Relaxed crystal structures

Na4YSb3Se8 (R-3m), relaxed in r2SCAN:
{"group": "R-3m", "cell": {"a": 8.274, "c": 20.91}, "sites": [["Na", "3a", 0, 0, 0], ["Na", "9e", 0.5, 0, 0], ["Y", "3b", 0, 0, 0.5], ["Sb", "9d", 0.5, 0, 0.5], ["Se", "6c", 0, 0, 0.2453], ["Se", "18h", 0.4992, 0.5008, 0.2439]]}

Na3BiSb2Se6 (P-1), relaxed in r2SCAN:
{"group": "P-1", "cell": {"a": 7.263, "b": 7.276, "c": 7.473, "alpha": 80.88, "beta": 71.34, "gamma": 60.09}, "sites": [["Na", "1a", 0, 0, 0], ["Na", "2i", 0.32, 0.341, -0.0008], ["Bi", "1f", 0.5, 0, 0.5], ["Sb", "2i", 0.1824, 0.6674, 0.4588], ["Se", "2i", 0.0754, 0.3172, 0.7414], ["Se", "2i", 0.2647, 0.9702, 0.2576], ["Se", "2i", 0.4487, 0.6541, 0.7383]]}

NaLiSb2Se4 (R-3m), relaxed in r2SCAN:
{"group": "R-3m", "cell": {"a": 4.082, "c": 40.809}, "sites": [["Na", "3a", 0, 0, 0], ["Li", "3b", 0, 0, 0.5], ["Sb", "6c", 0, 0, 0.2466], ["Se", "6c", 0, 0, 0.1278], ["Se", "6c", 0, 0, 0.3794]]}

Na2BiSbSe4 (P21/m), relaxed in r2SCAN:
{"group": "P2_1/m", "cell": {"a": 7.203, "b": 8.376, "c": 7.435, "beta": 108.9}, "sites": [["Na", "2a", 0, 0, 0], ["Na", "2e", 0.5048, 0.25, 0.0026], ["Bi", "2d", 0.5, 0, 0.5], ["Sb", "2e", 0.0178, 0.25, 0.518], ["Se", "4f", 0.2425, 0.0113, 0.7378], ["Se", "2e", 0.7556, 0.25, 0.7385], ["Se", "2e", 0.2551, 0.25, 0.2616]]}

Na2BiSbS4 (P21/m), relaxed in r2SCAN:
{"group": "P2_1/m", "cell": {"a": 6.922, "b": 8.15, "c": 7.123, "beta": 109.09}, "sites": [["Na", "2a", 0, 0, 0], ["Na", "2e", 0.5142, 0.25, 0.0091], ["Bi", "2d", 0.5, 0, 0.5], ["Sb", "2e", 0.0296, 0.25, 0.5319], ["S", "4f", 0.2467, 0.0227, 0.7408], ["S", "2e", 0.7604, 0.25, 0.7374], ["S", "2e", 0.2632, 0.25, 0.2631]]}

Na2BiSbS4 (P-1), relaxed in r2SCAN:
{"group": "P-1", "cell": {"a": 6.989, "b": 8.09, "c": 7.14, "alpha": 90, "beta": 109.07, "gamma": 90.08}, "sites": [["Na", "2i", 0.7393, 0.875, -0.0014], ["Na", "2i", 0.7547, 0.3748, 0.0067], ["Bi", "2i", 0.7333, 0.6271, 0.5], ["Sb", "2i", 0.7676, 0.1251, 0.539], ["S", "2i", 0.5166, 0.1349, 0.7367], ["S", "2i", 0.9772, 0.8917, 0.7414], ["S", "2i", 0.4998, 0.6124, 0.7408], ["S", "2i", 0.9938, 0.3609, 0.7398]]}

Na2BiSbSe4 (P21/c), relaxed in r2SCAN:
{"group": "P2_1/c", "cell": {"a": 7.448, "b": 16.681, "c": 7.271, "beta": 108.8}, "sites": [["Na", "4e", -0.0001, 0.0625, 0.2434], ["Na", "4e", 0.0016, 0.6871, 0.7496], ["Bi", "4e", 0.4881, 0.6871, 0.2506], ["Sb", "4e", 0.4724, 0.0622, 0.7435], ["Se", "4e", 0.2556, 0.6916, 0.4977], ["Se", "4e", 0.2622, 0.0652, 0.9878], ["Se", "4e", 0.262, 0.5573, 0.019], ["Se", "4e", 0.2638, 0.1817, 0.5112]]}

Na2BiSbSe4 (C2), relaxed in r2SCAN:
{"group": "C2", "cell": {"a": 8.417, "b": 8.589, "c": 7.266, "beta": 123.73}, "sites": [["Na", "2a", 0, 0.135, 0], ["Na", "2b", 0, 0.8716, 0.5], ["Sb", "2a", 0, 0.6005, 0], ["Bi", "2b", 0, 0.4041, 0.5], ["Se", "4c", 0.2299, 0.4025, 0.9904], ["Se", "4c", 0.7638, 0.613, 0.5179]]}

Na2BiSbSe4 (Cm), relaxed in r2SCAN:
{"group": "Cm", "cell": {"a": 7.247, "b": 12.562, "c": 14.301, "beta": 99.71}, "sites": [["Na", "2a", 0, 0, 0], ["Na", "4b", 0.0041, 0.332, 0], ["Na", "2a", 0.494, 0, 0.5014], ["Na", "4b", 0.008, 0.162, 0.5013], ["Sb", "2a", 0.2601, 0, 0.7721], ["Sb", "4b", 0.25, 0.3333, 0.7414], ["Bi", "2a", 0.7505, 0, 0.251], ["Bi", "4b", 0.7544, 0.3328, 0.251], ["Se", "2a", 0.8495, 0, 0.6328], ["Se", "4b", 0.896, 0.3177, 0.6327], ["Se", "2a", 0.6081, 0, 0.8695], ["Se", "4b", 0.1349, 0.1576, 0.8696], ["Se", "2a", 0.1271, 0, 0.372], ["Se", "4b", 0.1265, 0.3335, 0.3714], ["Se", "2a", 0.3802, 0, 0.1313], ["Se", "4b", 0.3795, 0.3331, 0.1303]]}
